Relaxed surfaces of Sc4Sb3Te (P63/mmc)

Miller indices refer to the conventional cell with roughly a = 4.1 Å, c = 27.2 Å. A slab's termination, or an adsorbate's site, needn't be the most stable one. Unless it was free, the lattice is the bulk crystal's, which may come from another functional.

A (10-15) slab (24 Sb, 32 Sc and 8 Te atoms), relaxed in r2SCAN+rVV10 with the first 32 atoms held:
64
Lattice="4.1538 0 0 2.0769 32.4312 0 0 0 29.2673" pbc="T T F"
Sb 2.077 22.995 11.719
Sc 4.154 0.112 12.319
Sb 4.154 26.446 12.578
Sc 2.077 20.349 12.837
Sb 2.077 29.896 13.437
Sc 4.154 23.742 13.658
Sc 4.154 15.33 13.815
Te 2.077 17.507 13.825
Sb 2.077 13.348 13.936
Sc 4.154 11.271 13.992
Sb 2.077 9.233 14.075
Sb 2.077 5.117 14.214
Sc 4.154 7.194 14.157
Te 2.077 0.959 14.324
Sc 4.154 3.135 14.334
Sc 2.077 27.154 14.491
Sb 4.154 21 14.713
Sc 4.154 30.548 15.312
Sb 2.077 24.451 15.571
Sc 4.154 18.353 15.831
Sb 4.154 27.901 16.43
Sc 2.077 21.747 16.651
Sc 2.077 13.335 16.809
Te 4.154 15.512 16.819
Sb 4.154 11.353 16.929
Sc 2.077 9.276 16.986
Sb 4.154 7.238 17.068
Sb 4.154 3.122 17.207
Sc 2.077 5.199 17.15
Sc 2.077 1.14 17.327
Te 2.077 31.395 17.317
Sc 4.154 25.159 17.485
Sb 4.154 0.954 7.349
Sc 2.077 30.98 8.782
Sc 2.077 1.757 9.065
Sb 2.077 28.205 9.44
Sb 4.154 31.782 10.531
Sb 4.154 15.288 10.81
Te 4.154 19.381 10.849
Sb 4.154 11.196 10.93
Sc 2.077 25.705 10.875
Sc 2.077 17.288 10.998
Te 4.154 2.982 11.137
Sb 4.154 7.109 11.054
Sc 2.077 13.221 11.123
Sc 2.077 9.183 11.264
Sc 2.077 5.181 11.43
Sc 4.154 29.044 11.411
Sb 2.077 19.006 17.647
Sc 2.077 28.707 18.319
Sb 4.154 22.609 18.702
Sc 2.077 16.411 18.919
Sc 4.154 19.881 19.296
Sc 4.154 11.224 19.704
Sc 4.154 7.253 19.878
Te 2.077 13.431 19.893
Sc 4.154 3.22 20.015
Sb 2.077 9.319 20.112
Sc 2.077 31.605 20.147
Sb 2.077 5.237 20.222
Sb 2.077 1.14 20.345
Te 4.154 29.427 20.319
Sb 4.154 17.443 20.813
Sc 4.154 14.82 21.231

A (11-25) slab (36 Sb, 48 Sc and 12 Te atoms), relaxed in r2SCAN+rVV10 with the first 39 atoms held:
96
Lattice="7.1947 0 0 3.5973 28.9154 0 0 0 28.1328" pbc="T T F"
Sc 8.394 13.388 11.752
Sb 4.796 7.977 11.895
Sc 3.597 2.363 11.96
Sb 3.597 25.932 12.128
Sc 7.195 20.585 12.296
Sb 5.996 14.971 12.361
Sc 2.398 9.561 12.504
Te 5.996 4.059 12.613
Sc 5.996 27.472 12.721
Sc 3.597 16.448 12.929
Sb 9.593 22.062 12.864
Sb 7.195 11.101 13.097
Sb 4.796 0.141 13.33
Sc 3.597 5.754 13.265
Sc 4.796 23.645 13.474
Te 8.394 18.144 13.582
Sc 4.796 12.642 13.69
Sb 1.199 7.231 13.833
Sc 7.195 1.617 13.899
Sb 7.195 25.186 14.066
Sc 3.597 19.839 14.234
Sb 2.398 14.225 14.299
Sc 5.996 8.815 14.443
Te 2.398 3.313 14.551
Sc 9.593 26.726 14.659
Sb 5.996 21.316 14.803
Sc 7.195 15.702 14.868
Sb 3.597 10.355 15.036
Sc 7.195 5.008 15.203
Sb 4.796 28.31 15.269
Sc 8.394 22.9 15.412
Te 4.796 17.398 15.52
Sc 8.394 11.896 15.628
Sc 3.597 0.872 15.837
Sb 4.796 6.485 15.772
Sb 3.597 24.44 16.005
Sb 5.996 13.48 16.238
Sc 7.195 19.093 16.173
Sc 2.398 8.069 16.381
Sb 4.424 9.506 7.848
Sc 6.623 7.974 7.903
Sc 8.956 25.857 8.116
Sb 3.88 27.527 8.06
Te 5.884 5.447 8.701
Sb 9.948 23.337 8.706
Sc 2.192 11.016 8.906
Sc 7.577 21.955 8.879
Sb 7.123 12.685 9.048
Sc 6.128 28.9 9.151
Sb 4.76 1.682 9.316
Sc 3.628 7.165 9.525
Te 8.469 19.494 9.698
Sc 4.776 25.215 9.7
Sb 1.168 8.655 9.956
Sc 4.799 14.026 10.037
Sc 7.008 3.122 10.147
Sb 7.262 26.599 10.194
Sb 2.5 15.719 10.298
Sc 5.973 10.345 10.499
Sc 3.56 21.18 10.501
Te 2.333 4.769 10.62
Sc 9.623 28.277 10.718
Sb 5.943 22.81 10.9
Sc 7.435 17.141 11.125
Sb 3.579 11.819 11.193
Sc 7.174 6.438 11.315
Sb 1.179 0.927 11.405
Sc 8.433 24.321 11.515
Te 4.88 18.837 11.612
Te 5.909 2.612 16.539
Sc 5.981 25.921 16.675
Sc 3.616 15.028 16.811
Sb 9.584 20.613 16.781
Sb 7.211 9.641 16.942
Sc 3.358 4.303 17.016
Sb 8.386 27.62 17.225
Sc 4.923 22.043 17.288
Te 8.444 16.691 17.483
Sc 0.038 0.232 17.632
Sc 4.815 11.119 17.636
Sb 1.099 5.738 17.832
Sc 3.723 18.449 17.96
Sc 5.991 7.432 18.096
Sb 7.198 23.652 18.091
Sb 2.426 12.816 18.186
Sc 9.445 25.274 18.278
Te 2.296 1.943 18.443
Sc 7.155 14.319 18.6
Sb 6.021 19.811 18.666
Sb 3.664 8.778 19.08
Sc 1.399 10.451 19.229
Sb 4.464 26.828 19.316
Sc 6.663 28.351 19.271
Te 4.904 16.042 19.395
Sc 4.168 13.527 20.23
Sb 6.357 11.973 20.275

A (11-24) slab (36 Sb, 48 Sc and 12 Te atoms), relaxed in r2SCAN+rVV10:
96
Lattice="7.1947 0 0 0 28.2361 0 0 0 26.8251" pbc="T T F"
Sb 4.859 2.06 7.341
Sb 2.335 16.178 7.341
Sc 7.138 3.293 8.258
Te 2.117 5.241 8.339
Sc 5.662 10.715 8.324
Sb 3.513 12.296 8.307
Sc 0.057 17.411 8.258
Te 5.077 19.359 8.339
Sc 1.533 24.833 8.324
Sb 3.682 26.414 8.307
Sc 1.381 14.055 9.026
Sc 5.814 28.173 9.026
Sb 4.724 8.294 9.214
Sb 2.471 22.412 9.214
Sb 1.195 1.206 9.448
Sc 7.135 6.766 9.361
Sb 5.999 15.324 9.448
Sc 0.06 20.884 9.361
Sc 3.509 2.856 9.678
Sc 3.686 16.974 9.678
Sc 2.595 10.161 10.102
Sc 4.6 24.279 10.102
Sb 0.114 11.682 10.325
Sb 7.081 25.8 10.325
Te 5.853 4.532 10.528
Te 1.342 18.65 10.528
Sc 3.481 6.307 10.912
Sc 4.823 13.182 10.937
Sc 3.714 20.425 10.912
Sc 2.372 27.3 10.937
Sb 4.69 0.795 11.461
Sb 1.214 7.943 11.476
Sb 2.505 14.913 11.461
Sb 5.981 22.061 11.476
Sc 5.949 9.474 11.825
Sc 1.245 23.592 11.825
Sc 7.153 2.198 11.964
Sc 0.041 16.316 11.964
Te 2.335 3.979 12.385
Te 4.86 18.097 12.385
Sb 3.632 11.075 12.546
Sb 3.562 25.193 12.546
Sc 7.144 5.728 12.929
Sc 1.21 12.659 12.865
Sc 0.051 19.846 12.929
Sc 5.985 26.777 12.865
Sb 4.768 7.288 13.368
Sb 2.427 21.406 13.368
Sb 1.171 0.108 13.457
Sb 6.024 14.226 13.457
Sc 3.546 1.668 13.896
Sc 3.648 15.786 13.896
Sc 2.387 8.856 13.96
Sc 4.807 22.974 13.96
Sb 7.16 10.44 14.279
Sb 0.035 24.558 14.279
Te 5.932 3.417 14.44
Te 1.263 17.535 14.44
Sc 3.556 5.198 14.861
Sc 3.639 19.316 14.861
Sc 4.843 12.041 15
Sc 2.352 26.159 15
Sb 2.383 13.572 15.349
Sb 4.811 27.69 15.349
Sb 1.093 6.601 15.364
Sb 6.102 20.719 15.364
Sc 7.078 1.089 15.913
Sc 5.969 8.332 15.888
Sc 0.117 15.208 15.913
Sc 1.226 22.45 15.888
Te 2.256 2.864 16.297
Te 4.939 16.982 16.297
Sb 3.484 9.833 16.5
Sb 3.711 23.951 16.5
Sc 1.003 11.354 16.723
Sc 6.192 25.472 16.723
Sc 7.106 4.54 17.147
Sc 0.089 18.658 17.147
Sb 4.793 6.19 17.377
Sb 2.402 20.308 17.377
Sc 3.538 0.63 17.465
Sc 3.657 14.748 17.465
Sb 6.068 13.22 17.612
Sb 1.127 27.339 17.612
Sc 2.217 7.46 17.799
Sc 4.978 21.578 17.799
Te 5.714 2.156 18.486
Sb 0.085 9.218 18.518
Sc 5.13 10.799 18.501
Te 1.48 16.274 18.486
Sb 7.11 23.336 18.518
Sc 2.064 24.917 18.501
Sc 3.541 4.103 18.567
Sc 3.654 18.222 18.567
Sb 1.262 5.336 19.484
Sb 5.933 19.455 19.484
